Relaxed structures from a DFT study of an O vacancy near the interface of Hf0.5Zr0.5O2/SiO2 on Si(001)

They can include metastable forms and reference structures, such as a clean host or a free molecule. Learned potentials proposed many of the starting structures, and made any amorphous part.

A reaction's end (H5Hf17O129Si122Zr16, charge +1), relaxed in HSE06:
289
Lattice="10.8885 0 0 0 10.8885 0 1.0861 -0.355 38.0228" pbc="T T T"
O 2.868 2.722 0.146
O 8.337 8.107 0.211
Si 4.04 3.849 0.307
Si 9.469 9.271 0.286
Si 1.607 1.729 0.429
Si 2.018 7.063 0.404
Si 4.119 9.393 0.446
Si 7.216 6.974 0.517
Si 7.519 1.801 0.591
Si 9.187 3.574 0.633
Si 2.84 0.056 1.636
Si 0.254 8.155 1.565
Si 8.49 0.018 1.731
Si 5.682 2.781 1.673
Si 3.038 5.462 1.734
Si 8.321 5.387 1.818
Si 5.648 8.195 1.763
Si 0.116 2.762 1.864
Si 4.284 1.38 2.997
Si 9.8 6.796 3.015
Si 1.544 9.535 3.019
Si 1.573 4.157 3.084
Si 4.359 6.8 3.143
Si 7.048 9.572 3.067
Si 9.799 1.292 3.204
Si 6.939 4.104 3.175
Si 5.644 0.028 4.399
Si 2.942 2.742 4.392
Si 8.366 2.706 4.449
Si 2.93 8.189 4.398
Si 8.421 8.167 4.386
Si 0.23 5.49 4.454
Si 0.271 10.839 4.51
Si 5.66 5.467 4.551
Si 1.623 1.374 5.803
Si 6.999 1.363 5.794
Si 4.267 4.081 5.818
Si 9.75 4.09 5.786
Si 1.587 6.845 5.794
Si 7.075 6.836 5.819
Si 4.302 9.542 5.777
Si 9.752 9.498 5.811
Si 8.38 -0.002 7.127
Si 0.232 2.73 7.145
Si 5.655 2.73 7.149
Si 2.929 5.474 7.149
Si 2.97 0.018 7.171
Si 8.412 5.449 7.175
Si 0.226 8.159 7.175
Si 5.68 8.192 7.151
Si 4.335 1.378 8.535
Si 9.736 1.361 8.489
Si 1.582 4.115 8.504
Si 7.019 4.082 8.508
Si 4.314 6.811 8.506
Si 9.765 6.806 8.548
Si 1.591 9.528 8.51
Si 7.048 9.547 8.517
Si 11.078 -0.022 9.838
Si 2.977 2.785 9.846
Si 5.716 0.026 9.881
Si 8.367 2.708 9.864
Si 5.671 5.447 9.871
Si 11.12 5.443 9.897
Si 2.973 8.183 9.87
Si 8.391 8.177 9.888
Si 1.585 1.378 11.08
Si 9.705 4.085 11.206
Si 1.607 6.822 11.229
Si 7.013 6.815 11.233
Si 4.379 9.537 11.213
Si 7.05 1.358 11.301
Si 4.342 4.105 11.281
Si 9.73 9.536 11.278
Si 2.992 0.09 12.413
Si 11.081 2.651 12.435
Si 2.992 5.517 12.611
Si 8.366 5.465 12.588
Si 5.711 8.182 12.642
Si 11.133 8.174 12.592
Si 8.355 -0.042 12.708
Si 5.702 2.732 12.669
Si 1.551 4.04 13.704
Si 1.698 9.604 13.756
Si 4.304 1.316 13.944
Si 9.814 1.319 13.937
Si 7.044 4.12 14.04
Si 9.758 6.816 13.952
Si 4.286 6.917 14.055
Si 7.035 9.476 14.17
Si 2.638 2.521 15.066
Si 10.965 5.174 15.075
Si 0.591 0.183 15.171
Si 8.763 2.967 15.196
Si 3.319 8.774 15.22
Si 5.126 10.4 15.24
Si 5.886 5.769 15.32
Si 8.271 7.842 15.492
O 1.591 1.394 15.617
O 9.876 4.079 15.693
O 7.086 6.767 15.798
H 0.87 5.783 16.166
O 3.033 3.356 16.411
O 8.23 2.199 16.544
H 5.393 -0.065 16.645
O 11.247 10.253 16.584
O 5.144 5.404 16.732
O 2.545 8.662 16.701
O 8.939 8.082 16.997
Si 1.334 9.361 17.536
O 6.486 3.534 17.906
Si 7.879 2.722 18.022
Si 2.597 3.389 17.958
O 10.084 5.909 18.014
Si 5.327 4.632 18.12
O 1.081 3.977 18.161
Si 9.849 7.497 18.21
O 11.28 8.243 18.232
O 2.683 1.901 18.561
O 9.212 3.501 18.577
O 3.842 4.203 18.64
Si 10.514 4.502 18.691
O 2 10.251 18.725
O 7.471 1.516 18.996
O 5.959 5.536 19.317
Si 2.057 0.775 19.504
O 9.135 7.688 19.689
O 11.417 1.264 19.827
O 6.627 10.094 19.998
Si 7.505 0.552 20.27
O 10.694 4.767 20.281
O 9.096 0.224 20.469
O 2.874 0.676 20.896
Si 6.236 5.236 20.87
Si 10.367 1.032 20.996
Si 9.243 7.963 21.276
Hf 5.922 8.801 21.288
O 7.708 4.783 21.367
O 5.153 4.158 21.455
O 6.077 6.694 21.554
O 7.052 1.234 21.659
O 3.165 5.825 21.721
O 10.264 9.061 21.714
O 9.93 2.406 21.824
Zr 9.676 4.448 21.864
O 4.042 8.334 21.934
O 7.794 8.411 21.955
O 2.682 3.247 22.247
Si 3.782 4.423 22.235
O 9.476 6.614 22.232
O 1.459 7.728 22.241
O 11.107 0.39 22.308
Si 2.945 7.256 22.427
O 5.484 10.218 22.62
Hf 2.969 1.122 22.805
Zr 11.542 9.32 23.183
Zr 7.495 6.587 23.264
O 2.554 10.047 23.318
Hf 6.495 0.894 23.533
O 4.752 1.909 23.549
Hf 10.35 1.605 23.862
O 1.472 1.924 23.895
O 3.767 4.644 23.892
O 6.35 5.026 23.864
O 8.353 2.041 24.028
O 8.782 4.882 23.981
O 3.283 7.265 24.089
O 5.82 7.623 24.091
Hf 1.81 3.912 24.247
Zr 4.414 9.225 24.156
Zr 10.322 6.2 24.622
O 10.554 -0.162 24.74
O 11.385 7.991 24.748
O 8.57 7.474 24.764
O 6.17 10.212 24.954
Zr 7.387 3.658 25.053
Hf 4.978 5.975 25.059
O 3.646 0.36 25.169
O 1.29 5.592 25.278
O 6.466 1.748 25.507
O 10.865 3.143 25.45
Zr 4.447 2.206 25.784
H 10.164 3.725 25.773
O 2.599 3.08 25.973
O 5.498 4.055 26.007
Hf 2.082 7.358 26.059
O 3.667 8.774 26.075
O 6.638 6.287 26.376
O 9.769 6.027 26.535
O 8.596 9.772 26.543
O 3.647 6.046 26.551
Zr 6.808 -0.244 26.807
Hf 8.262 7.586 26.789
Hf 10.508 10.451 26.812
O 1.45 0.762 26.902
O 7.968 3.769 26.926
O 1.257 9.141 26.949
Zr 3.013 10.46 26.998
O 9.936 1.459 27.175
O 4.658 0.949 27.415
Hf 0.975 2.656 27.4
O 6.51 8.823 27.613
Zr 6.474 4.943 27.952
O 9.943 7.929 28.039
O 1.808 6.857 28.088
O 7.24 1.185 28.196
O 10.381 3.94 28.213
O 2.269 3.782 28.446
Hf 8.841 2.527 28.452
O 4.895 3.703 28.55
Zr 3.333 5.519 28.584
O 8.029 6.181 28.552
Hf 9.966 5.901 28.763
O 5.184 6.437 28.886
O 10.595 10.344 28.913
O 2.748 9.706 28.979
Zr 11.67 8.54 29.056
Zr 5.593 1.922 29.277
O 0.956 1.877 29.418
O 7.287 3.493 29.473
Hf 5.775 8.36 29.469
O 5.4 10.476 29.677
O 3.744 1.519 29.988
O 11.017 6.963 30.171
O 9.266 1.883 30.31
Hf 2.384 2.99 30.343
O 2.898 5.124 30.466
O 7.377 8.212 30.462
Hf 3.619 10.375 30.605
Zr 10.869 0.49 30.663
O 9.555 4.664 30.801
O 4.431 8.499 30.979
O 11.739 9.379 30.968
O 5.842 2.538 31.329
Zr 7.919 3.288 31.495
O 1.953 0.881 31.675
O 1.054 3.697 31.741
Si 10.578 4.518 32.034
Si 7.708 8.43 32.028
O 3.512 3.407 32.165
O 7.072 4.971 32.173
Hf 11.149 7.886 32.249
O 2.401 7.241 32.349
O 9.166 7.875 32.29
O 9.87 0.131 32.355
O 7.464 9.983 32.38
Si 4.837 2.618 32.615
Zr 2.515 5.217 32.588
O 7.813 1.733 32.685
O 11.233 5.835 32.681
O 3.207 9.865 32.757
O 6.506 7.627 32.859
Si 8.399 0.273 33.01
O 4.26 1.134 32.956
Si 2.746 0.5 33.071
O 4.739 5.987 33.059
Hf 4.063 7.982 33.063
O 9.771 3.623 33.152
Si 6.386 5.978 33.207
O 5.441 3.326 33.947
O 11.177 8.737 34.026
O 1.929 0.802 34.39
O 2.436 5.263 34.525
O 8.246 0.096 34.624
O 7.2 5.868 34.607
Si 9.994 3.457 34.82
O 3.418 7.666 34.907
O 11.518 2.898 35.154
O 8.798 2.521 35.319
O 9.265 7.48 35.339
O 3.49 2.552 35.408
O 9.64 4.927 35.37
Si 1.962 1.964 35.538
Si 5.116 2.808 35.482
Si 10.749 8.169 35.471
O 6.207 1.588 35.609
Si 8.495 6.078 35.583
Si 2.451 6.513 35.559
Si 7.818 1.266 35.658
O 11.832 7.026 35.824
O 5.442 3.811 36.719
O 10.803 9.247 36.707
O 1.884 1.272 36.994
O 2.881 5.936 37.006
O 7.88 6.009 37.077
O 8.176 0.818 37.151
H 10.735 3.629 37.313
H 5.851 9.609 37.255
O 4.121 7.908 37.99
